Relaxed structures: P42/mnm RuO2(100) on Pm-3m NdHg(110)

3 cells of RuO2(100) on 2 of NdHg(110), with [01-1] along [1-10]; the film is strained by −0.2% and −1.8% in the plane and +1.5% along its normal. The learned potential PET-MAD placed the film on the substrate, for up to three pairs of terminations. DFT then relaxed up to 6 Å on each side of the interface, with the rest of the substrate held and the rest of the film rigid, and the same atoms of each slab alone.

The interface (10 Hg, 10 Nd, 36 O and 18 Ru atoms), relaxed in r2SCAN+rVV10:
74
Lattice="0 5.3741 0 -7.6001 0 0 0 0 40.32" pbc="T T F"
Nd -3.804 5.356 6.866
Nd -0.004 5.356 6.866
Hg -5.704 2.67 7.111
Hg -1.904 2.67 7.111
Hg -5.691 5.372 9.562
Hg -1.891 5.372 9.562
Nd -7.599 2.682 9.846
Nd -3.799 2.682 9.846
Nd -3.8 0 12.571
Nd 0 0 12.571
Hg -5.7 2.687 12.571
Hg -1.9 2.687 12.571
Hg -5.742 0.044 15.165
Nd -0.169 2.763 15.226
Nd -3.861 2.771 15.261
Hg -2.167 0.125 15.645
Hg -5.913 2.558 17.669
Hg -1.926 2.93 17.793
Nd -0.026 5.34 18.222
Nd -3.631 0.464 18.897
O -5.594 4.673 18.93
O -1.539 0.681 19.776
O -4.405 2.381 19.787
Ru -2.446 2.37 20.653
Ru -5.149 4.009 20.723
Ru -7.393 0.546 20.949
O -0.641 2.223 21.463
O -3.26 3.973 21.466
O -5.665 0.338 21.628
O -3.16 1.259 22.109
O -0.699 4.761 22.118
O -5.681 3.005 22.244
Ru -2.45 4.986 22.944
Ru -4.899 1.429 23.037
Ru -7.489 3.181 22.99
O -1.687 3.354 23.823
O -6.719 1.572 23.865
O -4.18 5.156 23.863
O -1.654 0.661 24.375
O -4.178 2.481 24.437
O -6.733 4.255 24.407
Ru -7.495 0.48 25.264
Ru -2.415 2.278 25.27
Ru -4.954 4.078 25.278
O -5.719 0.305 26.136
O -0.652 2.096 26.136
O -3.185 3.887 26.136
O -3.188 1.2 26.657
O -5.722 2.991 26.657
O -0.655 4.783 26.657
Ru -4.947 1.387 27.533
Ru -7.48 3.179 27.533
Ru -2.413 4.97 27.533
O -6.714 1.576 28.393
O -1.647 3.368 28.393
O -4.18 5.159 28.393
O -1.648 0.683 28.944
O -4.181 2.474 28.944
O -6.715 4.265 28.944
Ru -7.477 0.501 29.809
Ru -2.41 2.292 29.809
Ru -4.943 4.083 29.809
O -5.705 0.319 30.669
O -0.639 2.111 30.669
O -3.172 3.902 30.669
O -3.158 1.23 31.242
O -5.692 3.021 31.242
O -0.625 4.813 31.242
Ru -4.989 1.332 32.084
Ru -7.522 3.124 32.084
Ru -2.455 4.915 32.084
O -6.597 1.748 33.002
O -1.53 3.539 33.002
O -4.064 5.33 33.002

The strained slab of P42/mnm RuO2(100) alone (36 O and 18 Ru atoms), relaxed in r2SCAN+rVV10:
54
Lattice="0 5.3741 0 -7.6001 0 0 0 0 26.88" pbc="T T F"
O -1.616 0.958 6.825
O -4.15 2.749 6.825
O -6.683 4.54 6.825
Ru -0.024 0.522 7.765
Ru -2.558 2.314 7.765
Ru -5.091 4.105 7.765
O -5.792 0.425 8.603
O -0.726 2.217 8.603
O -3.259 4.008 8.603
O -3.274 1.302 9.18
O -5.807 3.093 9.18
O -0.741 4.884 9.18
Ru -5.046 1.482 10.034
Ru -7.579 3.273 10.034
Ru -2.512 5.064 10.034
O -6.822 1.657 10.897
O -1.755 3.448 10.897
O -4.288 5.24 10.897
O -1.757 0.755 11.449
O -4.29 2.547 11.449
O -6.823 4.338 11.449
Ru -7.59 0.568 12.313
Ru -2.523 2.36 12.313
Ru -5.056 4.151 12.313
O -5.821 0.386 13.178
O -0.755 2.177 13.178
O -3.288 3.969 13.178
O -3.291 1.281 13.698
O -5.824 3.072 13.698
O -0.757 4.864 13.698
Ru -5.049 1.468 14.574
Ru -7.582 3.26 14.574
Ru -2.516 5.051 14.574
O -6.816 1.658 15.434
O -1.75 3.449 15.434
O -4.283 5.24 15.434
O -1.751 0.764 15.985
O -4.284 2.555 15.985
O -6.817 4.346 15.985
Ru -7.579 0.582 16.85
Ru -2.512 2.373 16.85
Ru -5.046 4.165 16.85
O -5.808 0.401 17.71
O -0.741 2.192 17.71
O -3.275 3.983 17.71
O -3.261 1.311 18.283
O -5.794 3.103 18.283
O -0.728 4.894 18.283
Ru -5.091 1.413 19.125
Ru -0.024 3.205 19.125
Ru -2.558 4.996 19.125
O -4.166 0.037 20.043
O -6.7 1.829 20.043
O -1.633 3.62 20.043
